Relaxed structures from a DFT study of interstitial H in amorphous In-Ga-Zn oxide (In:Ga:Zn = 4:2:3)

They can include metastable forms and reference structures, such as a clean host or a free molecule. Learned potentials proposed many of the starting structures, and made any amorphous part.

A periodic cell (Ga16HIn32O96Zn24, charge +1), relaxed in HSE06:
169
Lattice="13.0345 0 0 0 13.0345 0 0 0 13.0345" pbc="T T T"
Zn 8.794 0.105 0.026
In 12.68 6.353 0.171
O 10.831 7.615 0.338
In 8.214 4.161 0.376
O 12.945 4.317 0.509
O 13.02 1.178 0.645
O 7.653 8.469 0.738
O 5.666 0.376 0.838
Zn 9.076 7.032 0.915
O 8.048 11.496 0.86
O 6.312 3.389 1.001
In 3.33 5.813 1.108
Zn 1.709 8.72 1.359
In 11.939 12.508 1.41
O 4.803 10.073 1.464
O 2.979 0.781 1.613
O 8.351 1.285 1.604
Zn 11.425 9.024 1.561
Ga 6.599 1.678 1.666
O 0.045 7.635 1.799
O 12.444 10.577 1.792
In 6.121 11.595 1.752
Ga 1.257 1.129 1.979
O 11.096 3.001 2.019
O 8.646 5.436 2.043
O 2.983 7.442 2.256
O 3.419 4.275 2.408
O 2.041 10.243 2.396
Zn 5.236 3.858 2.612
Zn 7.737 9.001 2.65
Zn 9.141 11.386 2.63
O 9.795 9.436 2.667
Zn 12.67 3.716 2.751
In 9.789 1.775 2.988
O 0.415 12.826 3.01
O 10.454 12.764 3.014
O 1.107 2.492 3.185
Zn 3.724 10.42 3.221
Zn 4.053 0.742 3.297
O 5.686 1.933 3.279
O 7.376 10.826 3.329
Ga 0.695 10.983 3.348
O 4.882 12.017 3.49
Ga 7.735 5.674 3.599
O 7.267 7.501 3.725
In 0.104 6.972 3.762
O 6.208 4.742 4.016
O 0.502 4.988 3.976
Ga 3.252 7.648 4.04
In 2.44 3.978 4.214
O 8.519 2.925 4.307
O 4.362 9.001 4.515
O 11.342 7.351 4.618
In 10.668 9.351 4.569
O 12.62 10.069 4.598
Zn 0.962 1.213 4.769
O 10.942 1.853 4.803
O 1.545 7.908 4.844
Zn 6.159 11.255 4.771
O 2.955 0.934 4.881
O 3.35 6.021 4.92
O 2.073 11.066 4.882
In 6.539 2.571 5.09
O 8.486 5.759 5.294
O 9.88 11.155 5.305
In 11.111 12.841 5.272
Ga 9.959 3.276 5.427
O 4.149 3.369 5.383
O 11.085 4.727 5.487
Ga 7.491 7.856 5.527
Ga 10.178 6.436 5.732
Zn 3.288 12.236 5.734
In 5.088 5.259 5.834
O 13.015 0.066 5.937
O 1.342 3.03 5.862
O 9.279 8.319 5.884
O 6.934 9.665 5.917
In 1.179 9.617 5.991
O 7.006 0.831 6.208
In 12.956 4.42 6.324
O 5.004 11.468 6.381
In 4.925 9.254 6.544
O 6.058 7.153 6.555
O 6.485 3.873 6.737
Zn 2.463 6.718 6.672
In 3.105 2.09 6.767
In 8.583 10.602 6.769
O 2.911 8.684 7.094
O 10.348 0.161 7.245
O 9.348 3.22 7.172
Zn 8.123 4.999 7.199
O 0.785 6.013 7.276
O 2.801 0.039 7.512
O 9.741 6.204 7.544
In 8.553 1.145 7.62
O 3.94 5.68 7.622
O 0.413 10.474 7.711
In 0.888 12.471 7.676
In 5.742 12.927 7.722
O 4.862 1.828 8.024
O 7.859 12.055 8.183
O 12.226 3.911 8.326
Ga 9.932 7.798 8.443
O 9.229 9.524 8.382
Ga 6.069 3.338 8.55
O 2.295 2.803 8.649
O 11.749 7.893 8.638
Ga 10.47 3.551 8.667
O 5.204 9.094 8.7
O 6.957 5.201 8.813
In 5.432 6.668 8.792
Ga 11.184 0.36 8.882
O 7.374 2.115 9.029
Zn 3.015 4.637 8.989
O 12.981 0.666 9.084
Zn 0.457 2.68 9.239
In 0.01 6.298 9.235
In 3.042 8.891 9.182
Zn 12.899 9.369 9.165
O 10.194 1.804 9.393
O 5.124 12.287 9.581
Zn 3.773 1.956 9.742
O 4.721 3.88 9.809
O 1.246 8.008 9.752
In 8.918 10.978 9.819
O 10.722 11.973 9.912
O 9.564 4.258 10.022
O 3.835 7.148 10.043
O 2.411 10.701 9.996
O 1.545 5.082 10.196
O 9.422 7.403 10.166
Ga 6.072 9.177 10.322
O 6.678 7.411 10.433
Ga 3.505 12.074 10.391
In 8.21 5.734 10.45
In 8.594 2.387 10.754
O 2.699 0.652 10.923
O 7.203 10.515 10.911
O 12.35 9.727 11.037
Zn 2.269 6.872 11.079
Zn 6.334 12.323 11.097
O 12.228 6.509 11.213
Zn 0.681 0.666 11.314
O 0.096 2.544 11.256
In 10.932 8.177 11.292
O 7.795 0.499 11.45
H 6.178 1.431 11.448
O 5.239 1.698 11.412
O 7.238 3.87 11.49
O 9.86 10.083 11.618
Zn 1.137 10.361 11.602
Ga 11.406 11.379 11.561
In 5.199 3.865 11.923
O 5.159 8.981 11.913
O 0.136 12.001 11.897
In 1.454 3.993 12.015
O 4.279 11.779 12.104
O 3.272 3.156 12.502
O 8.099 6.102 12.526
O 9.664 2.862 12.564
In 6.297 7.317 12.581
O 2.347 9.297 12.638
Zn 8.282 10.003 12.72
In 3.853 0.901 12.812
O 1.808 6.085 12.778
O 10.649 12.582 12.837
O 4.995 5.766 12.941
Ga 4.011 10.064 12.873
In 11.665 2.699 13.022

A periodic cell (Ga16HIn32O96Zn24, charge -1), relaxed in r2SCAN:
169
Lattice="13.0345 0 0 0 13.0345 0 0 0 13.0345" pbc="T T T"
Zn 8.858 0.163 0.012
In 12.537 6.336 0.242
In 8.177 4.158 0.385
O 10.771 7.545 0.448
O 0.296 1.136 0.532
O 12.806 4.277 0.563
O 5.807 0.277 0.712
O 7.687 8.49 0.81
In 3.296 5.602 0.904
O 6.238 3.379 0.96
Zn 9.029 6.992 0.995
O 8.21 11.636 1.002
Zn 1.729 8.582 1.322
Zn 11.258 9.278 1.359
O 4.835 9.961 1.356
O 8.376 1.489 1.493
In 11.961 12.705 1.529
O 3.177 0.86 1.623
Ga 6.578 1.655 1.595
In 6.174 11.493 1.685
O 0.024 7.683 1.79
O 12.39 10.724 1.834
Ga 1.438 1.139 1.949
O 11.335 2.512 2.031
O 8.7 5.35 2.085
O 3.022 7.298 2.123
O 2.049 10.214 2.214
O 3.455 4.277 2.448
Zn 12.753 3.658 2.596
Zn 5.258 3.866 2.594
Zn 7.789 8.966 2.703
O 9.791 9.47 2.715
Zn 9.152 11.406 2.798
In 9.724 1.788 3.047
O 0.549 12.868 3.011
O 10.449 12.802 3.12
O 5.73 1.89 3.238
O 1.201 2.485 3.161
Zn 3.692 10.359 3.164
Ga 0.716 10.964 3.227
Zn 4.141 0.696 3.349
O 7.353 10.762 3.344
O 4.891 11.932 3.404
Ga 7.795 5.584 3.652
In 0.044 6.939 3.71
O 7.355 7.435 3.713
O 0.431 4.934 3.94
Ga 3.248 7.563 3.909
O 6.211 4.725 4.03
In 2.46 3.981 4.208
O 8.478 3.076 4.26
O 4.369 8.916 4.439
In 10.706 9.38 4.59
O 12.635 10.16 4.57
Zn 1.015 1.185 4.721
O 11.373 7.388 4.733
O 1.543 7.924 4.672
O 2.159 11.005 4.718
Zn 6.089 11.122 4.753
O 3.008 0.904 4.893
O 10.799 1.87 4.927
O 3.31 5.985 4.904
In 6.467 2.624 5.089
O 9.829 11.177 5.3
O 4.218 3.335 5.377
O 8.527 5.774 5.354
In 11.112 12.85 5.358
Ga 9.877 3.369 5.457
Ga 7.527 7.838 5.511
O 11.041 4.782 5.564
Zn 3.244 12.181 5.722
O 1.389 3.028 5.837
O 0.017 0.119 5.943
In 5.08 5.281 5.857
Ga 10.199 6.505 5.868
In 1.192 9.612 5.896
O 6.929 9.637 5.938
O 9.287 8.381 5.952
O 6.966 0.901 6.192
In 12.962 4.408 6.27
O 6.083 7.105 6.439
O 4.953 11.388 6.362
In 4.912 9.071 6.522
Zn 2.429 6.687 6.622
In 3.123 2.111 6.793
O 6.489 3.901 6.783
In 8.585 10.581 6.839
O 2.799 8.644 7.003
O 9.235 3.257 7.194
Zn 8.062 5.11 7.246
O 0.758 6.024 7.247
O 10.332 0.071 7.341
O 2.848 0.016 7.5
In 8.532 1.184 7.617
O 3.904 5.69 7.612
O 0.387 10.527 7.592
O 9.64 6.327 7.657
In 0.898 12.515 7.726
In 5.643 12.916 7.65
O 4.86 1.86 8.067
O 7.771 12.204 8.111
O 12.198 3.763 8.166
O 11.771 7.907 8.403
Ga 9.937 7.978 8.506
O 9.4 9.772 8.52
Ga 6.053 3.374 8.582
Ga 10.468 3.57 8.603
O 5.026 8.691 8.627
O 2.324 2.825 8.66
O 6.973 5.193 8.88
Ga 11.166 0.321 8.984
In 5.31 6.534 9.025
Zn 12.792 9.442 9.003
H 6.784 10.213 8.977
Zn 2.923 4.799 9.108
In 3.002 8.765 9.115
O 12.96 0.633 9.153
O 7.279 2.047 9.164
In 13.024 6.403 9.245
O 10.168 1.828 9.335
Zn 0.48 2.822 9.283
O 5.176 12.451 9.649
Zn 3.715 2.015 9.803
O 4.722 4.044 9.792
O 1.161 8.127 9.79
O 2.449 10.68 9.859
In 8.609 11.398 9.902
O 9.626 4.332 9.982
O 1.188 4.848 10.021
O 3.502 6.812 10.08
O 10.587 12.039 10.134
O 9.48 7.56 10.248
Ga 6.352 9.286 10.178
O 6.706 7.409 10.422
Ga 3.522 12.056 10.354
In 8.28 5.829 10.464
Zn 6.36 0.662 10.623
In 8.721 2.476 10.772
O 12.281 9.83 10.817
O 2.652 0.632 10.891
O 8.155 0.355 11.21
O 12.206 6.635 11.242
O 7.681 10.206 11.246
O 0.033 2.516 11.255
Zn 0.736 0.658 11.419
O 5.017 1.81 11.409
Zn 2.194 7.355 11.383
In 10.951 8.316 11.444
Zn 1.141 10.317 11.41
O 7.272 3.856 11.484
O 5.146 9.045 11.648
Ga 11.469 11.47 11.693
In 5.205 3.913 11.913
O 0.212 11.94 11.927
In 1.273 4.117 11.973
O 3.885 11.685 12.161
O 8.103 6.123 12.548
O 2.321 9.097 12.488
O 9.722 2.997 12.558
O 3.189 3.758 12.625
In 6.322 7.464 12.556
O 10.445 10.135 12.603
O 10.826 0.059 12.843
In 3.932 0.673 12.779
O 1.623 6.167 12.772
Ga 3.999 9.956 12.771
O 5.098 5.857 12.931
Zn 8.51 10.057 12.944
In 11.664 2.442 12.968

A periodic cell (Ga16HIn32O96Zn24, charge -1), relaxed in HSE06:
169
Lattice="13.0345 0 0 0 13.0345 0 0 0 13.0345" pbc="T T T"
Zn 8.833 0.131 0.003
In 12.588 6.348 0.244
In 8.186 4.141 0.375
O 12.867 4.306 0.547
O 10.803 7.507 0.451
O 0.138 1.16 0.62
O 5.764 0.289 0.765
O 7.699 8.45 0.801
In 3.324 5.606 0.917
O 6.258 3.379 0.977
Zn 9.049 6.959 0.968
O 8.166 11.602 0.987
Zn 1.761 8.571 1.338
Zn 11.236 9.262 1.349
O 4.833 9.983 1.362
O 8.366 1.448 1.503
In 11.944 12.632 1.494
O 3.1 0.872 1.593
Ga 6.578 1.66 1.613
In 6.158 11.504 1.7
O 0.065 7.646 1.806
O 12.394 10.683 1.844
Ga 1.367 1.142 1.96
O 11.199 2.789 2.037
O 8.661 5.343 2.067
O 3.069 7.297 2.134
O 2.046 10.198 2.243
O 3.452 4.288 2.464
Zn 5.254 3.861 2.606
Zn 12.729 3.7 2.665
Zn 7.784 8.975 2.685
O 9.785 9.489 2.716
Zn 9.136 11.421 2.772
In 9.729 1.808 3.024
O 0.524 12.845 3.007
O 10.443 12.823 3.091
O 5.717 1.897 3.25
O 1.163 2.493 3.172
Zn 3.692 10.362 3.171
Ga 0.711 10.952 3.24
Zn 4.11 0.706 3.31
O 7.344 10.774 3.346
O 4.875 11.945 3.41
Ga 7.779 5.598 3.639
In 0.053 6.96 3.732
O 7.357 7.443 3.707
Ga 3.261 7.557 3.922
O 6.212 4.726 4.038
O 0.453 4.966 3.978
In 2.457 3.982 4.217
O 8.47 3.031 4.273
O 4.366 8.921 4.455
In 10.71 9.384 4.574
O 12.652 10.1 4.566
Zn 1.011 1.184 4.728
O 11.366 7.388 4.715
O 1.56 7.912 4.694
O 2.144 11.017 4.739
Zn 6.078 11.139 4.755
O 2.999 0.923 4.877
O 10.803 1.883 4.897
O 3.325 5.985 4.916
In 6.47 2.627 5.091
O 8.55 5.734 5.321
O 9.86 11.179 5.315
In 11.08 12.885 5.35
O 4.208 3.345 5.388
Ga 9.874 3.375 5.444
Ga 7.517 7.865 5.492
O 11.053 4.776 5.581
Zn 3.246 12.205 5.714
O 1.387 3.044 5.844
Ga 10.189 6.503 5.838
O 13.014 0.121 5.931
In 5.085 5.278 5.859
O 9.276 8.389 5.897
In 1.211 9.611 5.898
O 6.923 9.653 5.941
O 6.963 0.913 6.201
In 12.967 4.418 6.291
O 6.096 7.103 6.414
O 4.949 11.407 6.37
In 4.917 9.072 6.521
Zn 2.44 6.685 6.629
In 3.115 2.118 6.791
O 6.485 3.901 6.784
In 8.595 10.569 6.818
O 2.812 8.646 7.009
O 9.246 3.244 7.185
Zn 8.058 5.117 7.232
O 10.321 0.104 7.334
O 0.775 6.012 7.276
O 2.795 0.043 7.475
In 8.522 1.189 7.612
O 3.931 5.697 7.618
O 9.623 6.358 7.623
O 0.415 10.525 7.589
In 5.657 12.922 7.642
In 0.864 12.521 7.692
O 4.855 1.854 8.05
O 7.782 12.191 8.089
O 12.192 3.751 8.168
O 11.779 7.905 8.433
Ga 9.946 7.967 8.515
O 9.347 9.735 8.501
Ga 6.05 3.37 8.575
Ga 10.465 3.544 8.599
O 5.045 8.68 8.604
O 2.333 2.835 8.662
O 6.972 5.203 8.878
Ga 11.14 0.301 8.988
In 5.329 6.553 9.016
Zn 12.811 9.444 9.005
H 6.686 10.297 9.039
Zn 2.959 4.796 9.112
In 3.027 8.77 9.107
O 12.938 0.569 9.17
O 7.28 2.048 9.152
O 10.166 1.817 9.346
Zn 0.503 2.92 9.313
In 0.029 6.431 9.262
O 5.165 12.486 9.627
Zn 3.716 1.993 9.794
O 4.736 4.019 9.803
O 1.194 8.136 9.788
O 2.486 10.659 9.882
In 8.593 11.387 9.877
O 9.612 4.316 9.964
O 1.213 4.862 10.034
O 3.534 6.836 10.075
O 10.567 11.999 10.113
Ga 6.364 9.286 10.207
O 9.514 7.527 10.252
In 8.29 5.822 10.449
O 6.721 7.412 10.422
Ga 3.537 12.051 10.355
Zn 6.348 0.681 10.618
In 8.723 2.462 10.769
O 12.292 9.822 10.822
O 2.647 0.609 10.886
O 8.139 0.359 11.2
O 7.724 10.183 11.228
Zn 0.686 0.633 11.264
O 0.071 2.528 11.278
O 12.25 6.64 11.252
O 4.995 1.799 11.434
Zn 2.235 7.377 11.39
In 10.976 8.289 11.444
Zn 1.147 10.333 11.42
O 7.272 3.814 11.496
O 5.179 9.032 11.681
Ga 11.448 11.444 11.69
In 5.215 3.897 11.918
O 0.193 11.953 11.929
In 1.315 4.132 11.982
O 3.926 11.684 12.153
O 9.732 2.974 12.547
O 8.115 6.091 12.52
In 6.343 7.433 12.549
O 2.339 9.113 12.5
O 3.212 3.779 12.636
O 10.451 10.069 12.592
In 3.914 0.656 12.786
O 1.672 6.181 12.775
Ga 4.019 9.957 12.774
O 10.773 12.947 12.843
O 5.116 5.845 12.933
Zn 8.515 10.029 12.939
In 11.684 2.553 13.016

A periodic cell (Ga16HIn32O96Zn24, charge -1), relaxed in r2SCAN:
169
Lattice="13.0345 0 0 0 13.0345 0 0 0 13.0345" pbc="T T T"
In 12.547 6.399 0.141
O 10.776 7.699 0.302
In 8.225 4.201 0.372
O 12.859 4.367 0.49
O 0.057 1.245 0.642
O 7.644 8.528 0.726
In 3.251 5.546 0.916
Zn 9.055 7.092 0.924
O 8.211 11.505 0.883
O 5.564 0.438 1.01
O 6.335 3.417 1.029
Zn 1.708 8.545 1.352
O 4.806 9.979 1.443
In 11.995 12.547 1.353
O 2.99 0.919 1.635
O 8.352 1.269 1.557
Zn 11.402 9.065 1.551
In 6.159 11.549 1.569
Ga 6.613 1.709 1.712
O 12.457 10.597 1.734
O 12.992 7.646 1.81
Ga 1.27 1.185 2.011
O 11.089 2.991 2.027
O 8.689 5.474 2.048
O 2.937 7.221 2.172
O 2.062 10.143 2.284
O 3.445 4.218 2.461
Zn 5.274 3.919 2.634
Zn 7.759 9.05 2.627
Zn 9.183 11.395 2.647
O 9.819 9.435 2.704
Zn 12.627 3.712 2.799
In 9.776 1.751 2.984
O 0.462 12.81 2.975
O 10.512 12.767 3.006
Zn 4.128 0.732 3.247
Zn 3.732 10.377 3.188
Ga 0.73 10.951 3.237
O 5.708 1.979 3.318
O 1.067 2.502 3.255
O 7.368 10.857 3.265
O 4.875 11.975 3.422
Ga 7.777 5.705 3.608
O 7.381 7.546 3.711
In 0.095 6.949 3.752
Ga 3.272 7.572 3.933
O 6.234 4.806 4.033
O 0.491 4.963 4.014
O 8.508 2.934 4.292
In 2.485 3.969 4.251
O 4.382 8.926 4.443
In 10.688 9.364 4.613
O 12.638 10.126 4.55
O 11.366 7.37 4.673
O 1.573 7.931 4.738
O 2.146 11.051 4.749
Zn 6.159 11.245 4.715
Zn 1.02 1.22 4.806
O 10.959 1.859 4.802
O 3.014 0.958 4.851
O 3.341 5.999 4.935
In 6.505 2.602 5.135
O 8.512 5.804 5.319
O 9.865 11.182 5.268
In 11.179 12.829 5.252
Ga 9.951 3.276 5.414
O 4.231 3.381 5.435
O 11.074 4.732 5.444
Ga 7.555 7.884 5.526
Zn 3.343 12.225 5.637
Ga 10.221 6.435 5.789
O 1.419 3.045 5.91
In 5.123 5.33 5.876
In 1.218 9.639 5.914
O 6.993 9.698 5.886
O 0.048 0.083 5.966
O 9.335 8.335 6.016
O 6.954 0.85 6.225
In 12.966 4.424 6.278
O 5.019 11.434 6.343
O 6.08 7.193 6.46
In 4.979 9.169 6.512
Zn 2.443 6.734 6.637
In 3.182 2.084 6.793
O 6.511 3.919 6.772
In 8.596 10.693 6.812
O 2.901 8.68 7.014
O 10.342 0.134 7.211
O 9.315 3.247 7.151
Zn 8.145 5.055 7.208
O 0.734 6.086 7.203
O 2.919 0.006 7.462
In 8.539 1.161 7.611
O 3.892 5.697 7.649
O 9.787 6.221 7.601
O 0.404 10.507 7.617
In 0.987 12.476 7.727
In 5.674 12.878 7.773
O 4.907 1.856 8.104
O 12.214 3.798 8.184
O 7.78 12.148 8.179
Ga 9.901 7.945 8.373
O 9.299 9.721 8.453
Ga 6.117 3.35 8.576
Ga 10.473 3.567 8.629
O 11.733 8.009 8.567
O 2.375 2.727 8.697
O 5.13 9.228 8.689
Ga 11.241 0.392 8.821
O 7.046 5.186 8.836
Zn 2.906 4.608 8.952
O 0.001 0.701 9.073
O 7.394 2.124 9.07
In 3.042 8.914 9.097
Zn 12.883 9.488 9.127
Zn 0.495 2.78 9.241
In 5.264 6.286 9.185
In 0 6.426 9.204
O 10.203 1.812 9.321
O 1.212 8.109 9.721
O 5.069 12.375 9.728
Zn 3.83 1.879 9.825
O 4.786 4.117 9.8
O 2.297 10.747 9.861
In 8.849 11.288 9.916
O 10.813 12.005 9.866
O 9.645 4.27 10.046
O 1.287 4.908 9.964
O 3.655 7.151 10.117
O 9.378 7.518 10.11
Ga 6.075 9.155 10.257
In 8.29 5.78 10.45
Ga 3.405 12.062 10.425
O 6.594 7.337 10.466
In 8.649 2.371 10.756
O 7.341 10.28 10.849
O 2.597 0.68 10.907
O 12.396 9.805 11.001
O 8.193 0.261 11.17
O 0.02 2.565 11.24
O 12.147 6.608 11.162
In 10.886 8.325 11.245
Zn 6.277 12.921 11.241
Zn 0.654 0.709 11.334
Zn 2.207 7.42 11.343
O 5.074 1.677 11.453
O 7.273 3.851 11.49
Ga 11.439 11.46 11.55
Zn 1.179 10.437 11.62
O 9.937 10.235 11.718
O 5.084 8.997 11.843
In 1.303 4.149 11.903
In 5.231 3.781 11.964
O 0.16 12.039 11.992
O 3.495 11.669 12.274
H 6.053 11.78 12.41
O 8.137 6.141 12.521
O 9.65 2.861 12.584
O 3.185 3.707 12.618
In 6.27 7.368 12.614
O 2.277 9.09 12.552
Zn 8.21 10.062 12.626
O 1.654 6.205 12.717
In 3.82 0.709 12.831
O 10.751 12.832 12.765
Ga 3.935 9.983 12.888
Zn 8.854 0.086 13.015
In 11.652 2.669 13.012
O 5.078 5.756 12.978

A periodic cell (Ga16HIn32O96Zn24, charge -1), relaxed in HSE06:
169
Lattice="13.0345 0 0 0 13.0345 0 0 0 13.0345" pbc="T T T"
In 11.657 2.729 0.006
In 12.573 6.421 0.132
O 10.793 7.696 0.305
In 8.211 4.198 0.363
O 12.845 4.402 0.378
O 12.999 1.257 0.696
O 7.655 8.51 0.706
In 3.263 5.548 0.919
Zn 9.065 7.072 0.897
O 8.178 11.491 0.879
O 6.337 3.412 1.039
O 5.531 0.436 1.075
Zn 1.729 8.526 1.36
O 4.808 9.999 1.437
In 11.972 12.538 1.377
O 2.953 0.943 1.6
O 8.342 1.264 1.561
Zn 11.412 9.054 1.571
In 6.152 11.553 1.585
Ga 6.608 1.711 1.723
O 12.452 10.6 1.745
O 13.002 7.625 1.825
Ga 1.238 1.194 2.003
O 8.661 5.467 2.031
O 11.062 3.062 2.056
O 2.966 7.214 2.183
O 2.056 10.117 2.311
O 3.437 4.236 2.477
Zn 5.265 3.913 2.649
Zn 7.77 9.052 2.603
Zn 9.17 11.404 2.634
O 9.826 9.456 2.71
In 9.762 1.778 2.968
Zn 12.539 3.637 3.022
O 0.467 12.799 2.963
O 10.485 12.794 3.019
Zn 4.121 0.731 3.21
Zn 3.731 10.367 3.185
Ga 0.727 10.943 3.24
O 5.713 1.984 3.332
O 1.059 2.493 3.271
O 7.363 10.857 3.264
O 4.86 11.97 3.435
Ga 7.764 5.711 3.596
O 7.376 7.547 3.688
In 0.095 6.944 3.766
Ga 3.275 7.561 3.944
O 6.233 4.807 4.04
O 0.487 4.965 4.069
O 8.508 2.899 4.315
In 2.482 3.968 4.262
O 4.37 8.925 4.458
O 12.659 10.065 4.535
In 10.698 9.373 4.606
O 11.362 7.371 4.657
Zn 6.145 11.24 4.714
O 3.031 0.964 4.839
Zn 1.049 1.188 4.801
O 10.979 1.904 4.768
O 1.576 7.905 4.755
O 2.129 11.062 4.765
O 3.351 5.995 4.947
In 6.504 2.605 5.144
O 8.531 5.772 5.286
O 9.907 11.186 5.309
In 11.142 12.882 5.252
Ga 9.947 3.29 5.42
O 4.223 3.388 5.448
O 11.089 4.731 5.467
Ga 7.539 7.906 5.491
Zn 3.351 12.231 5.63
Ga 10.211 6.444 5.763
O 0.015 0.078 5.935
O 1.421 3.047 5.915
In 5.125 5.329 5.881
O 9.314 8.35 5.944
In 1.233 9.63 5.903
O 6.981 9.71 5.884
O 6.953 0.868 6.244
In 12.976 4.423 6.317
O 6.085 7.198 6.421
O 5.019 11.441 6.359
In 4.981 9.164 6.517
Zn 2.454 6.73 6.642
In 3.18 2.083 6.791
O 6.504 3.921 6.774
In 8.601 10.661 6.795
O 2.912 8.678 7.015
O 10.339 0.204 7.206
O 9.319 3.248 7.155
Zn 8.138 5.066 7.198
O 0.758 6.064 7.24
O 2.872 0.024 7.435
In 8.528 1.168 7.619
O 9.762 6.257 7.569
O 0.438 10.503 7.606
O 3.914 5.702 7.662
In 0.953 12.483 7.678
In 5.694 12.876 7.764
O 4.907 1.848 8.098
O 12.208 3.765 8.186
O 7.807 12.129 8.157
Ga 9.925 7.927 8.396
O 9.299 9.688 8.427
Ga 6.117 3.343 8.573
Ga 10.471 3.55 8.635
O 11.753 7.998 8.552
O 2.378 2.727 8.693
O 5.135 9.242 8.685
Ga 11.222 0.398 8.829
O 7.045 5.19 8.838
Zn 2.905 4.597 8.941
O 13.02 0.678 9.052
O 7.402 2.132 9.07
In 3.056 8.915 9.085
Zn 12.892 9.485 9.113
Zn 0.497 2.772 9.249
In 5.259 6.255 9.22
In 0.035 6.454 9.223
O 10.204 1.816 9.348
O 1.236 8.125 9.722
O 5.072 12.402 9.706
Zn 3.831 1.86 9.821
O 4.797 4.112 9.804
O 2.333 10.724 9.873
In 8.855 11.239 9.885
O 10.787 12.005 9.859
O 9.636 4.273 10.035
O 1.3 4.928 9.968
O 3.681 7.181 10.121
O 9.407 7.498 10.121
Ga 6.07 9.143 10.254
In 8.295 5.777 10.439
Ga 3.424 12.053 10.415
O 6.597 7.332 10.463
In 8.651 2.38 10.766
O 7.329 10.289 10.823
O 2.611 0.656 10.896
O 12.387 9.809 10.987
O 8.192 0.3 11.181
O 0.058 2.551 11.244
O 12.179 6.652 11.162
Zn 6.286 12.944 11.22
Zn 0.658 0.692 11.271
In 10.895 8.325 11.259
Zn 2.233 7.437 11.353
O 5.052 1.683 11.481
O 7.263 3.833 11.501
Ga 11.43 11.449 11.541
Zn 1.181 10.44 11.604
O 9.922 10.21 11.679
In 1.311 4.164 11.889
O 5.112 8.991 11.858
In 5.225 3.776 11.973
O 0.152 12.045 11.962
O 3.515 11.661 12.262
H 6.035 11.83 12.417
O 8.138 6.124 12.5
O 9.663 2.884 12.592
O 3.187 3.757 12.611
In 6.283 7.353 12.607
O 2.287 9.103 12.562
Zn 8.197 10.062 12.607
O 1.676 6.229 12.732
In 3.832 0.667 12.834
O 10.727 12.731 12.798
Ga 3.949 9.979 12.881
Zn 8.843 0.068 13.011
O 5.092 5.758 12.986
